Relaxed structures: In0.9375Al0.0625As0.1875P0.8125/InP on InP(001)

Each layer is strained to the substrate's lattice, and an alloy is one quasirandom cell.

A superlattice of the two layers (Al2As4In46P44), relaxed in r2SCAN:
96
Lattice="8.3226 0 0 0 8.3226 0 0 0 35.3654" pbc="T T T"
In 4.2 0.001 0.701
In 0.004 4.163 0.737
Al 4.162 4.163 0.742
In 8.278 8.322 0.7
P 2.186 4.164 2.115
P 6.14 4.165 2.099
As 2.078 8.321 2.207
P 6.239 8.322 2.209
In 6.22 2.115 3.63
In 6.224 6.21 3.638
In 2.103 2.143 3.681
In 2.099 6.18 3.69
P 8.307 2.11 5.105
P 8.307 6.217 5.125
P 4.178 2.099 5.154
P 4.178 6.226 5.158
In 4.203 0.002 6.601
In 8.283 0.013 6.577
In 4.169 4.161 6.646
In 8.315 4.152 6.623
As 2.082 0.014 8.126
P 6.243 0.014 8.124
P 2.072 4.153 8.098
P 6.25 4.155 8.1
In 6.226 2.107 9.607
In 2.062 6.189 9.618
In 6.261 6.225 9.568
In 2.099 2.141 9.656
P 8.307 2.094 11.073
P 8.306 6.226 11.074
P 4.179 2.199 11.157
As 4.179 6.127 11.162
In 4.2 0.044 12.544
In 8.281 0 12.514
Al 4.174 4.113 12.594
In 8.31 4.157 12.562
P 2.178 4.147 13.935
As 2.071 0.004 14.039
P 6.249 0.005 14.039
P 6.144 4.148 13.957
In 2.092 2.144 15.521
In 6.232 2.099 15.488
In 2.104 6.169 15.501
In 6.22 6.216 15.469
P 8.315 6.209 16.939
P 4.17 2.089 16.99
P 8.314 2.107 16.964
P 4.171 6.227 16.986
In 0.002 8.313 18.403
In 4.16 8.319 18.445
In 4.173 4.159 18.471
In 8.311 4.166 18.462
P 2.078 4.161 19.924
P 6.245 4.161 19.946
P 2.07 8.318 19.905
P 6.253 8.318 19.904
In 2.077 2.075 21.389
In 6.246 2.069 21.396
In 2.078 6.244 21.394
In 6.244 6.25 21.401
P 0.002 2.077 22.871
P 4.16 2.076 22.866
P 0.002 6.243 22.873
P 4.16 6.244 22.87
In 0.001 -0.001 24.346
In 4.16 0 24.346
In 0 4.16 24.345
In 4.161 4.159 24.344
P 2.08 0 25.817
P 6.243 0 25.817
P 2.079 4.161 25.823
P 6.244 4.161 25.823
In 2.076 2.076 27.295
In 6.246 2.076 27.297
In 2.076 6.247 27.294
In 6.246 6.246 27.296
P 0.001 2.067 28.78
P 4.16 2.074 28.761
P 4.16 6.249 28.761
P 0.001 6.256 28.779
In 4.161 0 30.244
In 0.005 4.162 30.232
In 4.155 4.161 30.22
In -0.001 0 30.286
P 2.103 0.001 31.749
P 6.219 0.001 31.749
P 2.085 4.162 31.702
P 6.236 4.162 31.681
In 2.106 2.102 33.202
In 6.216 2.114 33.188
In 2.108 6.222 33.203
In 6.214 6.21 33.188
P 8.316 2.091 34.624
P 8.316 6.232 34.622
P 4.168 2.198 34.724
P 4.168 6.128 34.723
